Relaxed surfaces of Sb2Bi2Se3 (R-3m)

Miller indices refer to the conventional cell with roughly a = 4.2 Å, c = 40.6 Å. A slab's termination, or an adsorbate's site, needn't be the most stable one. Unless it was free, the lattice is the bulk crystal's, which may come from another functional.

A (0001) slab (2 Bi, 2 Sb and 3 Se atoms), relaxed in r2SCAN+rVV10 with the first 3 atoms held:
7
Lattice="4.199 0 0 -2.0995 3.6364 0 0 0 25.4929" pbc="T T F"
Se 2.099 1.212 10.652
Bi 0 0 12.542
Se 0 2.424 14.074
Se 0 0 7.22
Bi 0 2.424 8.728
Sb 2.099 1.212 16.676
Sb 0 0 18.241

A (1 0 -1 10) slab (16 Bi, 16 Sb and 24 Se atoms), relaxed in r2SCAN+rVV10 with the first 18 atoms held:
56
Lattice="4.199 0 0 0 36.5296 0 0 0 25.3408" pbc="T T F"
Sb 0 13.738 11.246
Sb 0 32.003 11.246
Sb 2.099 11.767 11.374
Sb 2.099 30.032 11.374
Se 0 8.995 12.213
Se 0 27.26 12.213
Bi 2.099 7.045 12.323
Bi 2.099 25.31 12.323
Se 0 4.827 12.67
Se 0 23.091 12.67
Bi 2.099 2.608 13.018
Bi 2.099 20.873 13.018
Se 0 0.658 13.128
Se 0 18.923 13.128
Sb 2.099 16.151 13.967
Sb 2.099 34.416 13.967
Sb 0 14.18 14.094
Sb 0 32.445 14.094
Se 0 36.116 7.353
Se 0 14.285 7.629
Bi 2.099 16.031 7.832
Bi 2.099 34.057 7.894
Se 0 32.136 8.528
Sb 2.099 10.87 8.715
Sb 2.099 29.138 8.733
Sb 0 8.997 9.323
Sb 0 27.263 9.44
Se 2.099 6.343 9.455
Se 2.099 24.623 9.483
Bi 0 4.501 9.651
Bi 0 22.713 9.746
Bi 0 0.156 9.968
Bi 0 18.334 10.045
Se 2.099 2.297 10.114
Se 2.099 20.561 10.114
Se 2.099 16.432 10.516
Se 2.099 34.746 10.528
Se 2.099 11.486 14.825
Se 2.099 29.702 14.813
Se 2.099 7.357 15.227
Se 2.099 25.621 15.227
Bi 0 9.584 15.296
Bi 0 27.762 15.373
Bi 0 5.205 15.595
Bi 0 23.417 15.69
Sb 0 0.655 15.901
Se 2.099 3.295 15.858
Se 2.099 21.575 15.886
Sb 0 18.921 16.017
Sb 2.099 17.048 16.626
Sb 2.099 35.309 16.608
Se 0 32.312 16.813
Bi 2.099 30.391 17.447
Bi 2.099 11.887 17.509
Se 0 13.633 17.712
Se 0 28.332 17.988

A (10-17) slab (8 Bi, 8 Sb and 12 Se atoms), relaxed in r2SCAN+rVV10 with the first 14 atoms held:
28
Lattice="4.199 0 0 -2.0995 16.0832 0 0 0 24.2358" pbc="T T F"
Se 0 6.142 10.319
Sb 0 1.304 10.47
Bi 2.099 8.083 10.541
Se 0 10.328 10.573
Bi 2.099 12.573 10.606
Sb 2.099 3.268 10.677
Se 0 14.514 10.827
Se 2.099 8.06 13.408
Sb 2.099 3.223 13.559
Bi 0 10.001 13.63
Se 2.099 12.246 13.663
Bi 0 14.491 13.695
Sb 0 5.187 13.766
Se 0 0.349 13.917
Se 2.099 4.151 7.347
Bi 0 5.921 7.534
Sb 0 1.031 7.659
Se 2.099 8.383 7.671
Bi 0 10.467 7.667
Se 2.099 12.46 7.826
Sb 0 15.174 7.837
Sb 2.099 7.4 16.399
Se 0 10.114 16.41
Sb 0 5.46 16.577
Bi 2.099 12.107 16.569
Se 0 14.191 16.565
Bi 0 0.57 16.702
Se 2.099 2.339 16.889

A (10-11) slab (8 Bi, 8 Sb and 12 Se atoms), relaxed in r2SCAN+rVV10 with the first 12 atoms held:
28
Lattice="4.199 0 0 -2.0995 13.7165 0 0 0 29.5514" pbc="T T F"
Bi 2.099 12.048 11.924
Sb 2.099 6.35 12.43
Se 2.099 0.321 12.965
Sb 0 8.01 13.499
Bi 0 2.311 14.005
Se 2.099 10.736 14.474
Se 2.099 3.944 15.077
Bi 0 12.369 15.546
Sb 0 6.671 16.052
Se 0 0.643 16.587
Sb 2.099 8.331 17.122
Bi 2.099 2.633 17.627
Se 2.099 9.994 7.365
Bi 0 11.461 8.306
Sb 0 5.213 9.1
Se 2.099 13.705 9.467
Sb 2.099 7.103 9.696
Bi 2.099 1.799 10.329
Se 0 10.369 10.882
Se 0 3.666 11.327
Se 0 11.015 18.225
Se 0 4.312 18.67
Bi 2.099 12.881 19.222
Sb 2.099 7.577 19.856
Se 2.099 0.976 20.084
Sb 0 9.467 20.452
Bi 0 3.219 21.245
Se 2.099 4.686 22.187
